Relaxed structures from a DFT study of an adatom of Cl on free-standing monolayer MoSi2N4

They can include metastable forms and reference structures, such as a clean host or a free molecule. Learned potentials proposed many of the starting structures, and made any amorphous part.

A slab (ClMo36N144Si72, charge -1), relaxed in rev-vdW-DF2:
253
Lattice="17.4158 0 0 -8.7079 15.0825 0 0 0 23" pbc="T T F"
N 1.451 0.838 6.725
N 4.354 0.838 6.727
N 7.257 0.838 6.727
N 10.159 0.838 6.727
N 13.062 0.838 6.725
N 15.965 0.843 6.707
N 0 3.353 6.723
N 2.903 3.351 6.727
N 5.805 3.352 6.727
N 8.708 3.352 6.727
N 11.611 3.351 6.727
N 14.513 3.353 6.723
N -1.451 5.866 6.724
N 1.451 5.866 6.725
N 4.354 5.865 6.727
N 7.257 5.865 6.727
N 10.159 5.865 6.727
N 13.062 5.866 6.725
N -2.903 8.379 6.725
N 0 8.379 6.725
N 2.903 8.379 6.725
N 5.805 8.379 6.727
N 8.708 8.379 6.727
N 11.611 8.379 6.725
N -4.353 10.892 6.724
N -1.451 10.893 6.725
N 1.451 10.892 6.724
N 4.353 10.892 6.723
N 7.257 10.893 6.725
N 10.16 10.892 6.723
N -5.804 13.406 6.723
N -2.902 13.407 6.725
N 0 13.407 6.725
N 2.901 13.406 6.723
N 5.801 13.404 6.707
N 8.712 13.404 6.707
Si -0.002 1.675 7.235
Si 2.9 1.674 7.235
Si 5.804 1.675 7.234
Si 8.709 1.675 7.234
Si 11.613 1.674 7.235
Si 14.515 1.675 7.235
Si -1.451 4.189 7.232
Si 1.45 4.189 7.234
Si 4.353 4.189 7.234
Si 7.257 4.19 7.234
Si 10.16 4.189 7.234
Si 13.063 4.189 7.234
Si -2.902 6.703 7.232
Si 0 6.703 7.232
Si 2.902 6.704 7.233
Si 5.805 6.705 7.234
Si 8.708 6.705 7.234
Si 11.611 6.704 7.233
Si -4.354 9.217 7.232
Si -1.451 9.217 7.232
Si 1.451 9.217 7.232
Si 4.354 9.219 7.234
Si 7.257 9.22 7.235
Si 10.159 9.219 7.234
Si -5.806 11.731 7.232
Si -2.903 11.731 7.232
Si 0 11.731 7.232
Si 2.903 11.731 7.232
Si 5.805 11.733 7.235
Si 8.708 11.733 7.235
Si -7.259 14.243 7.235
Si -4.356 14.244 7.233
Si -1.451 14.244 7.233
Si 1.453 14.244 7.234
Si 4.356 14.243 7.235
Si 7.257 14.245 7.204
N 7.257 14.245 8.935
N -0.005 1.676 8.972
N 2.901 1.675 8.975
N 5.805 1.676 8.975
N 8.709 1.676 8.975
N 11.612 1.675 8.975
N 14.518 1.676 8.972
N -1.451 4.191 8.972
N 1.45 4.189 8.974
N 4.353 4.189 8.975
N 7.257 4.19 8.975
N 10.16 4.189 8.975
N 13.063 4.189 8.974
N -2.902 6.704 8.973
N 0 6.704 8.973
N 2.902 6.704 8.974
N 5.805 6.704 8.975
N 8.708 6.704 8.975
N 11.611 6.704 8.974
N -4.353 9.217 8.973
N -1.451 9.217 8.973
N 1.451 9.217 8.973
N 4.354 9.218 8.974
N 7.257 9.219 8.975
N 10.159 9.218 8.974
N -5.804 11.73 8.972
N -2.902 11.73 8.973
N -0.001 11.73 8.973
N 2.901 11.73 8.972
N 5.803 11.735 8.972
N 8.711 11.735 8.972
N -7.259 14.24 8.972
N -4.355 14.244 8.974
N -1.451 14.244 8.974
N 1.453 14.244 8.974
N 4.356 14.24 8.972
Mo 5.804 -0.001 10.22
Mo 8.709 -0.001 10.22
Mo -1.451 2.513 10.22
Mo 1.448 2.51 10.22
Mo 4.352 2.512 10.221
Mo 7.257 2.513 10.221
Mo 10.162 2.512 10.221
Mo 13.066 2.51 10.221
Mo -2.902 5.027 10.219
Mo -0.001 5.027 10.219
Mo 2.901 5.027 10.22
Mo 5.805 5.028 10.221
Mo 8.708 5.028 10.221
Mo 11.612 5.027 10.22
Mo -4.353 7.542 10.219
Mo -1.451 7.541 10.219
Mo 1.451 7.542 10.22
Mo 4.354 7.543 10.22
Mo 7.257 7.544 10.221
Mo 10.159 7.543 10.22
Mo -5.805 10.056 10.219
Mo -2.902 10.055 10.219
Mo 0 10.055 10.219
Mo 2.903 10.056 10.219
Mo 5.806 10.06 10.22
Mo 8.707 10.06 10.22
Mo -7.257 12.569 10.219
Mo -4.354 12.568 10.219
Mo -1.451 12.568 10.219
Mo 1.452 12.568 10.219
Mo 4.355 12.569 10.22
Mo 7.257 12.599 10.213
Mo -5.81 15.081 10.22
Mo 2.908 15.081 10.221
Mo 5.831 15.067 10.213
Mo 8.682 15.067 10.213
N 7.257 14.245 11.408
N -0.012 1.666 11.468
N 2.899 1.674 11.467
N 5.804 1.675 11.466
N 8.709 1.675 11.466
N 11.615 1.674 11.467
N 14.525 1.666 11.468
N -1.451 4.192 11.464
N 1.451 4.189 11.464
N 4.353 4.189 11.466
N 7.257 4.19 11.466
N 10.16 4.189 11.466
N 13.063 4.189 11.465
N -2.902 6.704 11.465
N 0 6.704 11.465
N 2.902 6.704 11.465
N 5.805 6.705 11.466
N 8.708 6.705 11.466
N 11.611 6.704 11.465
N -4.353 9.217 11.465
N -1.451 9.217 11.465
N 1.451 9.217 11.465
N 4.354 9.218 11.464
N 7.257 9.222 11.466
N 10.159 9.218 11.464
N -5.803 11.73 11.464
N -2.902 11.73 11.465
N 0 11.73 11.465
N 2.901 11.73 11.464
N 5.808 11.746 11.468
N 8.705 11.746 11.468
N -7.271 14.239 11.468
N -4.354 14.244 11.464
N -1.451 14.244 11.465
N 1.452 14.244 11.464
N 4.368 14.239 11.468
Si -0.013 1.656 13.203
Si 2.895 1.671 13.209
Si 5.803 1.674 13.208
Si 8.71 1.674 13.208
Si 11.619 1.671 13.209
Si 14.526 1.656 13.203
Si -1.451 4.183 13.208
Si 1.446 4.185 13.206
Si 4.351 4.188 13.208
Si 7.257 4.19 13.208
Si 10.162 4.188 13.208
Si 13.067 4.185 13.206
Si -2.902 6.701 13.208
Si 0 6.701 13.208
Si 2.902 6.704 13.208
Si 5.805 6.707 13.208
Si 8.708 6.706 13.208
Si 11.611 6.704 13.208
Si -4.355 9.219 13.208
Si -1.451 9.217 13.208
Si 1.453 9.218 13.208
Si 4.356 9.224 13.206
Si 7.257 9.226 13.209
Si 10.157 9.224 13.206
Si -5.811 11.734 13.208
Si -2.905 11.731 13.208
Si 0.002 11.731 13.208
Si 2.908 11.734 13.208
Si 5.816 11.752 13.203
Si 8.697 11.752 13.203
Si -7.28 14.244 13.203
Si -4.361 14.243 13.206
Si -1.451 14.244 13.208
Si 1.458 14.243 13.206
Si 4.378 14.244 13.203
N 1.446 0.835 13.716
N 4.352 0.837 13.712
N 7.257 0.838 13.713
N 10.162 0.837 13.712
N 13.068 0.835 13.716
N 0 3.346 13.705
N 2.901 3.35 13.712
N 11.612 3.35 13.712
N 14.514 3.346 13.705
N 5.805 3.351 13.713
N 8.708 3.351 13.713
N -1.451 5.864 13.713
N 1.451 5.864 13.712
N 4.354 5.865 13.713
N 7.257 5.866 13.713
N 10.159 5.865 13.713
N 13.062 5.864 13.712
N -2.903 8.379 13.713
N 0 8.379 13.713
N 2.904 8.38 13.712
N 5.806 8.382 13.712
N 8.707 8.382 13.712
N 11.609 8.38 13.712
N -4.356 10.894 13.713
N -1.451 10.893 13.713
N 1.453 10.894 13.713
N 4.359 10.896 13.705
N 7.257 10.9 13.716
N 10.154 10.896 13.705
N -5.81 13.409 13.705
N -2.904 13.407 13.712
N 0.001 13.407 13.712
N 2.908 13.409 13.705
N 15.964 0.861 13.777
N 5.785 13.395 13.777
N 8.728 13.395 13.777
Si 7.257 14.245 14.195
Cl 7.256 14.245 16.293
